Relaxed structures: BePt on amorphous SiO2

The learned potential PET-MAD made the oxide and the electrode by melting and quenching. DFT then relaxed the atoms toward forces of 0.1 eV/Å.

A periodic stack of oxide and electrode (Be53O68Pt52Si34), relaxed in r2SCAN:
207
Lattice="10.5 0 0 0 10.5 0 0 0 26.3431" pbc="T T T"
Si 5.57 1.531 0.047
Si 2.387 7.831 0.161
O 6.668 8.154 0.174
Si 5.221 8.94 0.298
O 9.154 9.321 0.272
O 1.915 6.295 0.429
O 4.134 2.129 0.451
O 8.527 3.6 0.654
Si 8.069 8.392 0.991
Si 2.967 3.011 1.123
O 6.641 1.767 1.24
O 2.016 8.853 1.372
O 8.857 7.043 1.527
Si 7.971 2.518 1.779
O 1.908 2.111 1.946
O 4.919 9.171 1.874
O 9.063 1.377 2.194
O 3.618 4.087 2.158
O 7.573 9.101 2.36
Si 1.765 9.379 2.899
O 0.184 9.845 2.936
Si 6.079 9.267 2.955
Si 9.135 6.685 3.07
O 7.545 3.231 3.194
O 2.535 0.202 3.498
Si 9.755 0.596 3.452
Si 1.884 1.718 3.521
O 10.302 5.578 3.538
O 6.078 0.185 3.699
Si 3.69 4.09 3.779
O 7.737 6.238 3.8
O 2.349 8.132 3.789
O 5.796 8.058 3.985
O 0.365 1.617 4.096
O 9.799 7.784 4.137
O 2.68 2.906 4.307
O 5.16 3.658 4.256
O 3.389 5.611 4.295
O 8.604 0.183 4.568
Si 6.676 3.25 4.57
Si 0.002 6.508 4.928
Si 2.871 7.043 4.872
Si 7.024 0.336 5.016
O 6.778 1.875 5.441
Si 7.746 5.889 5.385
O 7.249 4.391 5.58
O 1.44 6.656 5.623
Si 5.648 8.17 5.576
O 4.081 7.71 5.804
O 9.28 6.053 5.949
O 6.378 9.606 5.972
O 6.69 6.96 6.206
Pt 9.213 0.016 7.653
Be 6.774 6.85 7.875
Pt 1.337 1.172 8.105
Be 0.641 9.523 8.189
Be 3.6 1.226 8.303
Pt 0.15 3.579 8.305
Be 9.26 8.214 8.362
Pt 8.018 3.086 8.514
Pt 9.127 5.85 8.451
Pt 2.798 3.407 8.61
Pt 5.426 2.687 8.811
Pt 2.839 9.438 8.768
Be 7.356 0.983 8.923
Be 4.353 5.064 8.908
Be 9.726 1.685 9.1
Pt 5.285 10.38 9.079
Pt 6.52 5.209 9.328
Pt 4.734 7.49 9.273
Pt 0.689 7.762 9.489
Be 0.694 5.391 9.57
Pt 7.437 7.946 9.691
Be 9.258 9.892 9.775
Be 9.328 4.148 10.032
Be 1.627 1.885 10.209
Pt 2.735 5.777 10.439
Be 3.978 3.421 10.455
Be 9.139 6.594 10.471
Be 3.597 0.01 10.642
Be 2.771 8.073 10.576
Be 5.578 1.48 10.845
Be 7.777 2.455 10.778
Be 4.939 5.777 10.938
Be 5.523 8.967 10.929
Pt 7.398 10.466 10.924
Be 0.926 9.557 10.995
Pt 10.103 1.038 11.183
Be 7.008 5.627 11.621
Pt 9.338 8.59 11.72
Pt 1.069 3.439 11.799
Pt 5.867 3.619 11.823
Pt 0.344 6.15 11.858
Pt 3.502 1.877 12.011
Pt 8.853 4.123 12.122
Be 3.257 4.457 12.353
Pt 2.764 9.406 12.441
Be 1.438 1.049 12.603
Be 2.602 6.906 12.597
Pt 6.726 7.807 12.56
Be 8.717 6.511 12.701
Pt 5.357 10.309 12.887
Pt 7.688 1.697 13.015
Be 0.779 8.386 13.032
Pt 4.799 6.012 13.177
Be 10.024 2.343 13.273
Be 7.79 9.832 13.28
Be 4.468 8.195 13.419
Be 5.499 2.005 13.632
Pt 9.995 10.437 13.697
Be 2.129 2.954 13.751
Pt 7.261 5.288 14.022
Pt 1.623 5.193 14.063
Pt 4.189 3.717 14.407
Be 1.729 10.13 14.437
Pt 10.009 7.096 14.495
Be 6.224 9.043 14.649
Pt 3.497 1.044 14.739
Pt 2.371 7.854 14.818
Be 7.593 7.245 14.945
Pt 9.685 3.979 14.994
Be 8.877 1.504 15.08
Pt 0.826 1.755 15.152
Be 3.407 5.776 15.305
Pt 7.015 2.971 15.396
Be 4.091 9.447 15.433
Pt 8.362 9.224 15.537
Be 0.234 9.053 15.62
Pt 5.116 7.322 15.682
Be 5.641 4.979 15.829
Pt 6.016 0.443 15.938
Be 2.623 2.844 15.982
Be 0.607 5.805 16
Be 8.105 5.388 16.134
Be 0.533 3.434 16.78
Be 9.568 7.385 16.767
Pt 2.199 9.824 16.803
Be 3.986 0.773 17.003
Pt 4.72 2.883 16.988
Be 8.665 3.327 17.03
Be 3.368 7.666 17.076
Pt 8.477 0.974 17.249
Pt 7.375 7.308 17.332
Be 0.603 0.961 17.432
Pt 3.682 5.381 17.495
Be 7.15 9.579 17.477
Be 6.724 2.284 17.615
Pt 1.268 7.242 17.593
Pt 6.733 4.662 17.778
Pt 9.692 5.34 17.805
Pt 10.08 9.378 17.783
Pt 4.905 9.133 18.044
Be 5.314 6.793 18.05
Pt 2.279 3.113 18.159
Be 1.445 5.122 18.274
Pt 10.133 2.604 18.569
Be 2.95 10.139 18.847
O 2.695 0.377 20.059
Si 5.035 9.048 20.392
O 7.949 1.042 20.504
O 10.164 9.971 20.549
O 4.848 5.083 20.586
O 3.202 2.903 20.678
O 5.731 0.013 20.816
O 5.787 7.595 20.845
O 5.804 2.706 20.936
Si 2.823 1.421 21.232
Si 6.54 1.332 21.293
Si 4.525 3.646 21.274
Si 8.731 10.357 21.278
Si 5.38 6.243 21.614
O 3.921 9.047 21.656
O 7.772 9.157 21.81
Si 0.449 0.047 21.905
O 1.353 1.376 21.923
O 3.929 1.059 22.384
O 6.566 5.47 22.505
O 9.527 0.502 22.577
O 4.122 6.471 22.651
O 1.101 9.29 22.687
O 7.067 1.495 22.84
O 4.151 3.886 22.849
Si 4.196 10.029 22.921
Si 7.119 8.921 23.306
O 5.722 9.773 23.466
Si 3.909 5.253 23.715
O 6.637 7.495 23.831
Si 6.613 5.911 24.104
O 3.106 9.932 24.147
O 8.426 9.165 24.216
Si 1.55 9.466 24.235
Si 7.56 1.99 24.296
O 8.557 3.273 24.309
O 2.433 5.324 24.379
O 5.185 5.409 24.75
O 0.357 10.378 24.91
O 6.167 2.286 25.091
O 7.826 5.515 25.119
O 8.391 0.962 25.247
O 1.553 8.148 25.151
Si 9.269 10.117 25.196
Si 8.869 4.311 25.53
O 10.412 4.884 25.513
Si 1.533 5.085 25.726
O 3.98 8.028 26.147
O 5.387 10.445 26.07
O 2.103 3.713 26.325

A periodic stack of oxide and electrode (Be53O68Pt52Si34), relaxed in r2SCAN:
207
Lattice="10.5 0 0 0 10.5 0 0 0 27.3478" pbc="T T T"
O 3.854 0.453 0.121
O 2.873 4.017 0.607
O 5.529 9.003 0.843
Si 6.921 8.208 0.992
O 10.287 7.983 1.081
Si 0.766 6.707 1.264
O 8.076 9.276 1.335
Si 4.489 10.132 1.338
O 10.441 5.316 1.48
O 1.844 1.786 1.901
O 10.269 0.025 1.994
Si 2.635 3.226 2.029
Si 9.527 9.084 2.02
O 3.235 9.307 1.954
O 5.237 0.741 2.25
O 6.772 7.056 2.153
O 10.038 2.734 2.547
O 1.702 7.171 2.52
Si 0.44 1.353 2.636
Si 0.083 4.273 2.725
O 4.018 2.968 2.8
O 4.234 6.991 2.868
Si 2.992 8.043 2.937
O 1.687 4.143 2.977
Si 5.719 7.39 3.338
Si 4.835 1.73 3.462
O 9.284 8.491 3.511
O 5.845 9.024 3.636
O 9.847 5.061 3.881
O 0.69 0.941 4.194
O 6.1 2.419 4.207
O 2.912 8.73 4.399
O 3.941 0.834 4.479
O 5.997 7.066 4.931
O 7.534 4.628 5.019
Si 9.1 8.395 5.131
Si 6.121 8.711 5.246
Si 9.051 5.219 5.258
Si 3.499 9.984 5.274
Si 6.984 3.127 5.358
Si 0.657 0.22 5.647
O 9.119 6.821 5.587
O 7.659 9.032 5.626
O 8.281 2.203 5.689
O 10.289 9.345 5.702
O 4.876 9.427 6.024
O 2.187 10.425 6.136
O 9.802 4.194 6.292
O 10.453 1.312 6.676
O 6.173 3.165 6.785
Si 9.383 2.675 6.861
Be 6.78 2.17 7.933
Be 5.622 4.14 7.924
Pt 6.323 6.423 8.101
Be 10.26 0.885 8.35
Pt 0.241 5.189 8.782
Pt 3.695 2.452 8.852
Be 2.36 4.53 8.944
Pt 5.931 0.297 8.971
Be 4.53 7.318 8.992
Pt 8.813 2.709 9.066
Pt 0.743 9.448 9.109
Pt 1.049 2.572 9.161
Pt 2.228 7.028 9.186
Pt 8.538 10.008 9.174
Be 2.387 0.593 9.51
Pt 4.343 5.152 9.594
Be 6.393 8.645 9.568
Pt 8.26 7.158 9.825
Be 10.485 7.326 9.84
Pt 6.105 2.926 9.892
Be 6.848 5.216 9.904
Pt 3.841 9.159 9.995
Be 9.316 5.08 10.385
Be 7.54 1.034 10.489
Be 4.54 1.088 10.496
Be 2.811 2.699 10.83
Be 1.269 5.767 10.896
Be 9.949 9.758 10.916
Be 0.83 1.553 11.083
Be 3.402 6.898 11.161
Pt 5.814 7.136 11.317
Pt 8.024 3.621 11.535
Be 5.446 4.508 11.57
Pt 1.469 8.503 11.616
Pt 0.285 3.719 11.732
Pt 2.825 0.453 11.919
Be 7.658 5.849 11.877
Be 7.956 8.107 12.014
Pt 5.67 10.156 12.033
Pt 3.015 4.638 12.056
Pt 9.91 6.624 12.075
Pt 8.27 10.375 12.505
Be 6.818 1.815 12.588
Pt 4.62 2.363 12.555
Be 9.188 2.069 12.706
Pt 0.329 0.407 12.892
Be 10.069 8.717 12.932
Be 2.074 2.549 12.952
Be 4.641 6.004 13.085
Pt 3.827 8.191 13.078
Be 9.129 4.528 13.36
Be 6.111 8.054 13.473
Be 1.287 4.68 13.56
Pt 6.327 4.302 13.669
Be 1.412 7.505 13.654
Be 2.002 9.627 13.72
Be 4.234 10.463 13.827
Pt 7.882 6.554 14.089
Be 6.603 0.181 14.22
Be 8.318 8.787 14.207
Be 4.047 3.973 14.252
Pt 0.145 2.841 14.437
Be 9.453 0.638 14.67
Pt 7.758 2.153 14.69
Pt 2.808 6.012 14.712
Pt 10.421 6.077 14.724
Pt 2.395 1.194 14.816
Pt 0.022 9.053 15.134
Pt 5.441 6.429 15.226
Pt 5.046 1.596 15.275
Pt 2.798 8.862 15.618
Pt 5.407 9.175 15.574
Be 9.361 4.07 15.842
Be 5.798 3.69 15.879
Be 7.428 7.807 16.004
Pt 7.97 10.002 16.045
Be 1.164 4.735 16.065
Be 7.413 5.448 16.12
Be 1.295 7.232 16.187
Be 1.237 2.373 16.619
Pt 3.234 3.727 16.59
Pt 9.581 1.695 16.797
Be 3.577 6.366 16.8
Be 3.316 1.395 17.041
Be 9.838 6.039 17.042
Pt 1.293 0.015 17.18
Be 5.685 0.239 17.24
Pt 7.632 3.484 17.228
Be 5.613 7.537 17.37
Pt 10.443 4.011 17.812
Pt 5.59 5.145 17.785
Pt 10.201 8.216 17.773
Pt 7.839 6.767 17.997
Pt 5.144 2.336 18.091
Pt 1.599 6.11 18.11
Be 9.714 10.437 18.085
Be 1.96 8.488 18.241
Be 8.067 8.982 18.285
Pt 3.735 10.111 18.359
Pt 7.52 0.699 18.486
Be 3.534 4.971 18.515
Pt 3.895 7.304 18.811
Pt 6.018 8.88 19.123
Be 5.46 0.584 19.545
Be 5.986 6.616 19.583
O 0.402 3.299 20.075
O 2.698 2.269 20.906
O 6.312 5.871 21.025
O 5.213 1.053 21.095
Si 1.103 2.223 21.138
O 0.565 0.705 21.203
Si 10.416 4.274 21.337
O 8.798 4.39 21.267
O 0.345 8.433 21.292
Si 4.147 2.301 21.551
O 4.851 3.735 21.564
O 0.49 5.763 21.659
Si 7.803 5.549 21.784
O 8.654 6.9 21.898
Si 10.268 7.15 22.105
Si 0.461 9.858 22.095
Si 5.486 5.026 22.265
O 0.605 3.201 22.384
Si 5.143 0.405 22.644
O 4.417 9.476 22.757
O 6.936 4.896 23.032
O 1.782 9.764 23.039
O 9.587 9.879 22.994
O 4.113 1.636 23.055
O 4.378 5.695 23.186
O 6.528 0.511 23.45
O 10.392 7.542 23.708
Si 3.124 9.232 23.747
O 3.037 7.674 24.165
Si 9.444 8.789 24.218
O 7.995 8.099 24.445
O 0.159 1.725 24.546
Si 4.08 6.502 24.576
O 5.491 7.178 25.01
Si 6.619 0.611 25.088
O 3.439 10.084 25.069
O 8.089 1.174 25.496
Si 6.754 8.068 25.49
O 9.853 9.725 25.503
Si 9.697 0.864 25.596
O 5.32 1.461 25.579
O 3.443 5.472 25.667
O 6.363 9.628 25.666
O 2.617 1.946 25.753
Si 1.06 2.381 25.789
Si 3.817 0.887 25.942
O 1.167 3.999 25.986
Si 2.295 4.95 26.728
O 0.032 1.573 26.854
O 7.227 7.489 26.922
O 1.668 6.344 27.301

A periodic stack of oxide and electrode (Be53O68Pt52Si34), relaxed in r2SCAN:
207
Lattice="10.5 0 0 0 10.5 0 0 0 27.6551" pbc="T T T"
Si 2.7 5.64 0.127
O 0.432 2.473 0.158
Si 1.318 9.908 0.186
Si 0.049 7.016 0.547
O 0.727 8.465 0.517
O 1.183 5.861 0.67
O 3.563 4.755 1.211
O 6.2 8.523 1.203
Si 3.584 3.115 1.338
O 1.189 0.357 1.493
Si 0.86 1.945 1.643
O 9.559 7.041 1.813
O 4.825 2.431 2.123
O 2.212 2.703 2.108
O 6.715 0.481 2.278
Si 6.604 9.351 2.527
O 10.175 2.204 2.721
Si 5.942 1.701 3.054
O 8.041 8.788 3.125
Si 9.187 7.615 3.268
O 5.266 9.117 3.446
O 6.842 2.939 3.623
O 8.525 6.378 4.062
O 0.113 7.917 4.096
O 2.953 0.261 4.168
Si 10.132 2.613 4.296
O 5.384 0.942 4.398
O 10.195 4.242 4.411
Si 4.438 10.102 4.443
O 0.922 1.908 4.937
O 4.544 5.072 4.971
O 8.752 2.176 5.095
O 3.452 2.667 5.111
Si 7.412 3.135 5.148
Si 9.241 5.372 5.1
Si 2.417 1.397 5.231
O 2.12 6.13 5.204
Si 0.895 7.255 5.398
O 7.976 4.558 5.703
Si 4.56 3.607 5.756
O 4.222 9.212 5.764
Si 3.474 5.761 6.002
O 6.029 3.01 6.059
O 10.2 6.313 6.057
O 1.681 8.418 6.224
O 2.463 0.827 6.713
Si 3.197 8.678 6.934
O 3.794 6.997 7.01
O 3.757 4.392 7.056
Be 2.717 0.889 8.149
Be 4.135 4.077 8.637
Be 8.189 8.049 8.617
Be 3.873 7.086 8.714
Pt 6.425 6.71 8.899
Pt 9.962 6.722 8.946
Pt 4.109 9.48 8.946
Pt 6.885 9.693 9.003
Pt 8.386 1.451 9.187
Pt 6.705 3.662 9.279
Pt 9.824 9.529 9.286
Pt 4.408 1.925 9.441
Pt 1.797 8.211 9.371
Pt 1.796 5.384 9.479
Be 8.157 5.568 9.727
Pt 9.572 3.829 10.095
Pt 1.967 0.471 10.191
Be 10.393 1.387 10.201
Be 2.877 3.357 10.315
Be 5.614 8.311 10.292
Pt 4.296 5.576 10.406
Be 6.632 1.601 10.542
Be 9.477 7.87 10.812
Be 8.357 10.293 10.807
Be 0.024 5.779 10.856
Be 5.272 3.568 10.989
Be 6.5 6.497 11.135
Be 3.165 9.126 11.122
Be 2.41 6.963 11.213
Pt 5.29 10.38 11.333
Be 7.6 3.814 11.374
Be 3.65 1.56 11.558
Be 1.919 4.807 11.636
Pt 1.255 2.603 11.817
Pt 0.763 8.98 11.881
Pt 8.87 1.872 11.985
Pt 7.387 8.508 11.968
Pt 8.541 5.875 12.087
Pt 4.615 7.647 12.29
Be 10.027 4.06 12.438
Be 7.153 0.19 12.717
Be 0.587 0.575 12.739
Pt 3.66 3.64 12.665
Pt 6.198 2.297 12.791
Pt 5.911 5.086 12.793
Pt 0.815 6.361 12.88
Pt 2.864 0.01 13.033
Be 9.364 7.87 13.023
Be 3.398 5.901 13.158
Be 2.454 8.124 13.272
Pt 9.199 10.095 13.535
Be 5.087 0.276 13.56
Be 7.823 4.008 13.669
Be 1.514 4.313 13.801
Be 2.331 2.116 13.889
Be 6.302 8.242 14.03
Be 7.998 1.621 14.104
Pt 10.309 2.024 14.426
Pt 7.884 6.613 14.635
Pt 9.888 4.74 14.727
Pt 4.253 8.965 14.804
Be 5.801 4.029 14.864
Pt 0.106 8.024 14.941
Pt 2.561 6.728 15.134
Pt 4.823 1.91 15.179
Be 8.401 8.732 15.249
Pt 6.719 10.318 15.226
Pt 5.264 6.329 15.291
Pt 3.229 4.118 15.392
Be 0.244 10.352 15.364
Pt 2.351 0.75 15.765
Be 1.258 3.092 15.829
Be 2.103 8.933 15.816
Pt 7.825 2.996 15.869
Be 8.717 0.722 15.957
Be 6.384 8.063 16.333
Be 1.177 5.427 16.373
Be 7.224 5.398 16.432
Be 9.383 6.886 16.408
Be 4.694 10.471 16.547
Be 9.741 3.842 16.841
Be 3.918 7.753 16.764
Be 6.211 1.671 16.989
Be 3.529 2.503 16.991
Pt 5.474 3.968 17.211
Pt 9.386 9.38 17.244
Pt 0.094 1.545 17.267
Pt 1.331 7.673 17.638
Be 1.032 9.961 17.558
Pt 3.512 5.755 17.872
Pt 1.637 3.761 17.973
Pt 10.179 5.656 18.104
Pt 7.891 7.097 18.069
Pt 3.186 9.698 18.112
Be 7.331 9.523 18.203
Be 2.061 1.307 18.26
Pt 8.205 1.391 18.394
Pt 7.888 4.313 18.363
Be 5.888 5.848 18.385
Pt 5.38 8.055 18.438
Pt 5.58 0.334 18.626
Be 3.161 7.631 18.941
Be 10.053 3.266 18.984
Pt 3.767 2.294 19.065
Be 6.355 2.633 19.219
Si 9.153 1.306 20.501
O 10.045 2.89 20.571
O 6.04 2.835 20.68
O 10.31 0.216 20.971
O 0.235 7.999 21.206
O 0.728 5.235 21.41
O 8.117 1.491 21.744
O 5.647 0.489 21.865
Si 6.531 1.882 21.863
Si 10.464 3.843 21.85
Si 10.473 9.439 21.971
Si 0.727 6.727 22.111
O 9.167 4.31 22.735
O 2.187 7.142 22.716
O 9.047 9.341 22.716
O 0.855 2.906 22.842
O 3.908 9.177 22.877
O 1.244 9.556 23.022
Si 5.21 10.094 23.147
O 6.352 2.555 23.338
O 10.167 6.642 23.344
Si 2.508 8.581 23.44
O 6.49 9.157 23.539
Si 9.558 5.289 23.989
Si 8.049 9.369 23.962
O 4.838 0.661 24.332
Si 0.774 3.052 24.464
O 8.151 0.291 24.73
Si 5.564 2.092 24.665
O 0.297 4.574 24.77
O 8.335 5.635 24.975
O 8.528 8.237 24.995
O 4.589 3.29 25.118
O 2.676 8.358 25.053
O 10.18 2.116 25.178
O 2.151 2.619 25.155
Si 8.396 6.95 25.934
O 6.471 1.827 25.98
Si 3.287 3.317 26.054
Si 7.593 0.703 26.196
O 2.781 4.809 26.394
O 4.998 8.63 26.363
Si 3.415 8.425 26.504
O 0.487 0.103 26.641
Si 10.231 1.534 26.678
O 7.083 7.145 26.845
O 9.703 6.777 26.858
O 7.153 9.858 26.936
O 8.711 1.35 27.151
Si 6.333 8.524 27.254
O 2.838 9.684 27.349
O 3.271 7.098 27.424
O 3.554 2.544 27.464

A periodic stack of oxide and electrode (Be53O68Pt52Si34), relaxed in r2SCAN:
207
Lattice="10.5 0 0 0 10.5 0 0 0 26.5209" pbc="T T T"
O 3.293 8.678 0.007
Si 7.349 4.121 0.201
O 6.013 5.023 0.18
O 0.001 2.937 0.575
Si 4.493 5.369 0.609
O 8.655 4.87 0.802
O 2.549 2.283 0.92
O 7.982 8.665 0.957
O 7.128 2.829 1.149
Si 10.018 4.237 1.4
O 0.696 5.346 1.358
O 4.425 6.786 1.394
Si 3.405 8.031 1.506
O 4.011 4.288 1.698
O 4.899 1.831 2.006
Si 3.585 2.779 2.039
O 1.951 7.553 2.028
Si 8.918 8.649 2.263
O 9.892 9.93 2.32
Si 0.759 6.565 2.424
O 9.831 7.332 2.384
Si 6.367 2.322 2.475
O 3.946 9.088 2.599
O 9.781 3.92 2.989
O 7.255 1.163 3.186
O 0.856 1.341 3.261
O 2.97 2.779 3.536
O 6.155 3.496 3.612
O 7.934 8.796 3.556
Si 10.491 0.049 3.68
O 0.9 5.832 3.878
O 7.3 6.264 3.853
Si 4.291 9.256 4.171
Si 0.003 4.538 4.313
Si 1.755 2.129 4.368
Si 7.028 7.786 4.38
O 4.713 0.289 4.452
O 5.522 8.234 4.533
O 0.802 9.474 4.556
O 9.348 0.522 4.711
Si 7.88 1.087 4.697
O 0.892 3.375 5.011
Si 6.456 3.346 5.207
O 3.119 8.941 5.217
O 7.898 2.597 5.299
O 9.337 5.106 5.317
Si 7.868 5.722 5.294
O 2.166 1.016 5.467
O 6.908 0.258 5.698
Si 1.863 9.873 5.775
Si 5.353 0.771 5.873
O 5.344 2.411 5.917
O 6.716 4.781 5.919
O 7.761 7.323 5.895
O 4.714 0.093 7.149
Be 8.072 8.007 7.338
Pt 1.178 5.346 7.824
Pt 1.393 9.46 8.004
Be 3.634 10.143 8.129
Be 0.796 3.189 8.346
Pt 6.332 9.045 8.264
Be 10.294 1.125 8.445
Pt 9.888 7.126 8.5
Pt 3.876 7.599 8.547
Pt 8.994 9.772 8.638
Pt 9.001 3.133 8.659
Be 6.093 6.99 8.922
Pt 1.985 1.413 8.965
Pt 5.09 4.937 9.039
Be 2.926 5.373 9.074
Be 1.694 7.376 9.109
Be 3.872 2.935 9.379
Be 10.242 4.932 9.486
Be 8.281 1.196 9.606
Pt 7.859 5.51 9.61
Be 7.911 8.013 9.686
Pt 6.323 2.701 9.889
Be 0.036 8.684 9.966
Be 4.867 8.919 10.116
Pt 4.33 0.723 10.199
Be 10.426 2.56 10.408
Pt 1.903 3.808 10.417
Be 4.262 6.584 10.473
Pt 2.452 9.16 10.687
Pt 0.148 0.259 10.823
Be 8.319 3.547 10.849
Pt 6.793 10.197 10.769
Be 9.494 6.809 10.87
Be 2.208 1.461 11.239
Be 5.86 4.944 11.153
Pt 1.851 6.481 11.221
Pt 6.464 7.214 11.341
Pt 8.88 8.804 11.75
Be 6.009 1.498 11.795
Pt 4.1 3.048 11.813
Pt 10.195 4.86 11.777
Pt 8.488 1.472 11.894
Be 7.924 5.417 12.073
Be 0.612 8.373 12.089
Be 4.038 0.708 12.451
Pt 4.798 9.066 12.462
Pt 4.164 6.116 12.623
Pt 0.524 2.352 12.698
Pt 6.739 3.47 12.714
Be 2.655 8.063 12.803
Be 8.916 3.477 13.037
Pt 2.026 0.04 13.209
Be 6.955 0.04 13.246
Be 10.089 0.153 13.182
Pt 2.215 4.417 13.329
Be 6.989 8.236 13.382
Be 2.805 2.237 13.562
Be 0.813 6.217 13.62
Pt 9.058 6.83 13.598
Be 4.706 4.134 13.883
Pt 6.572 5.868 13.94
Pt 5.26 1.684 14.07
Be 5.087 7.5 14.299
Pt 0.666 8.39 14.369
Pt 8.607 9.444 14.56
Pt 8.763 1.789 14.659
Pt 10.007 4.451 14.762
Be 7.417 3.791 14.913
Pt 3.298 8.752 14.961
Be 3.461 0.597 15.062
Pt 5.898 9.541 15.305
Pt 1.345 1.816 15.41
Pt 3.842 5.699 15.35
Be 1.735 4.634 15.482
Be 7.224 7.454 15.529
Be 9.974 6.762 15.718
Be 6.965 1.095 15.82
Be 10.023 0.474 15.939
Be 1.562 10.069 15.937
Be 1.768 7.771 16.31
Be 9.76 2.873 16.569
Be 8.543 4.898 16.553
Be 4.725 7.577 16.607
Pt 6.214 5.621 16.697
Be 7.916 9.465 16.691
Pt 4.801 1.607 16.77
Be 4.091 9.954 16.912
Pt 7.221 3.057 17.023
Pt 2.885 3.63 17.128
Pt 10.239 8.961 17.052
Be 2.525 1.145 17.348
Pt 0.381 5.091 17.302
Pt 8.622 6.884 17.533
Pt 8.78 0.9 17.736
Be 6.13 0.05 17.766
Be 5.105 3.77 17.849
Pt 2.848 6.512 17.801
Pt 2.272 9.224 18.048
Be 6.419 7.296 18.064
Be 0.632 7.167 18.161
Pt 0.807 2.295 18.269
Be 0.468 0.136 18.404
Pt 4.842 8.755 18.594
Pt 7.502 9.15 18.774
Be 1.955 4.736 18.921
O 4.914 3.836 19.487
O 7.301 3.009 20.425
O 2.293 4.32 20.401
O 2.799 1.999 20.552
Si 1.15 2.822 20.622
Si 3.662 3.33 20.585
O 9.986 3.44 20.741
Si 6.041 3.964 20.754
O 6.5 5.468 21.106
O 9.018 1.06 21.325
Si 8.681 2.657 21.262
O 8.521 7.145 21.309
O 10.464 9.287 21.359
O 4.81 3.5 21.762
Si 7.313 6.414 22.144
Si 9.551 8.118 22.093
O 1.222 2.747 22.311
Si 9.68 10.458 22.277
O 8.169 2.996 22.764
O 6.394 7.575 22.805
O 8.675 9.293 22.878
O 10.397 7.197 23.111
O 7.923 5.534 23.349
O 2.15 4.877 23.532
O 10.476 0.565 23.562
Si 1.116 3.621 23.65
Si 8.513 4.11 23.866
O 10.116 4.165 23.986
O 4.614 9.284 24.077
O 2.904 7.295 24.19
Si 5.968 8.326 24.17
Si 0.093 7.465 24.705
Si 2.4 5.873 24.77
O 0.809 8.914 24.869
O 1.64 2.906 25.001
O 7.061 9.129 25
Si 0.156 10.381 25.045
Si 3.869 8.221 25.085
O 7.747 3.691 25.217
O 5.25 7.308 25.244
O 0.945 6.285 25.387
O 9.152 7.566 25.434
O 9.221 10.222 25.761
O 3.415 5.325 25.903
Si 8.337 8.888 25.916
O 1.062 0.698 26.067
Si 1.312 2.242 26.429
